Relaxed structures: CdBr2 on phosphorene

In the stack, the two sheets are strained by up to about 3% to share a cell.

The stack (Br24Cd12P44), relaxed in r2SCAN+rVV10:
80
Lattice="13.6258 0 0 6.6926 12.126 0 0 0 22.8059" pbc="T T F"
P 11.126 0.265 6.997
P 13.334 0.286 7.005
P 5.541 1.368 7
P 7.749 1.39 6.995
P 2.164 2.49 6.996
P 13.582 2.47 7.003
P 7.997 3.574 7.001
P 10.205 3.593 7
P 4.62 4.696 6.987
P 16.036 4.676 6.996
P 10.452 5.777 7.004
P 12.66 5.797 7.001
P 4.866 6.881 6.994
P 7.076 6.899 6.991
P 12.905 7.983 6.993
P 15.114 8.002 7
P 7.322 9.085 6.998
P 9.531 9.104 7
P 15.363 10.186 6.988
P 17.571 10.206 6.999
P 9.776 11.29 7
P 11.986 11.31 7.002
P 8.329 0.815 9.08
P 10.539 0.836 9.081
P 2.751 1.921 9.083
P 4.96 1.942 9.087
P 10.784 3.021 9.086
P 12.997 3.041 9.091
P 5.202 4.128 9.071
P 7.411 4.145 9.089
P 13.244 5.228 9.09
P 15.456 5.243 9.087
P 7.654 6.333 9.079
P 9.867 6.349 9.092
P 4.283 7.448 9.081
P 15.7 7.434 9.088
P 10.115 8.535 9.09
P 12.329 8.55 9.079
P 18.152 9.638 9.088
P 6.736 9.652 9.089
P 12.572 10.736 9.087
P 14.781 10.756 9.07
P 6.985 11.84 9.095
P 9.196 11.861 9.091
Br 4.846 0.171 12.647
Br 11.666 0.169 12.65
Br 1.419 2.192 12.649
Br 8.236 2.195 12.65
Br 11.623 4.215 12.648
Br 8.157 10.275 12.647
Br 4.807 4.212 12.658
Br 8.198 6.232 12.657
Br 15.005 6.236 12.654
Br 4.77 8.257 12.655
Br 11.578 8.254 12.655
Br 14.967 10.273 12.657
Cd 0.31 0.171 14.227
Cd 7.122 0.171 14.228
Cd 3.695 2.188 14.228
Cd 10.509 2.19 14.228
Cd 7.083 4.209 14.23
Cd 13.894 4.209 14.229
Cd 3.656 6.232 14.231
Cd 10.47 6.232 14.231
Cd 7.044 8.257 14.23
Cd 13.856 8.255 14.231
Cd 10.428 10.278 14.228
Cd 17.244 10.278 14.23
Br 2.582 0.169 15.805
Br 9.396 0.169 15.805
Br 5.969 2.189 15.805
Br 12.781 2.19 15.805
Br 2.542 4.211 15.804
Br 9.357 4.211 15.805
Br 5.93 6.232 15.803
Br 12.742 6.232 15.804
Br 9.315 8.253 15.804
Br 16.13 8.252 15.804
Br 5.89 10.273 15.805
Br 12.702 10.273 15.805
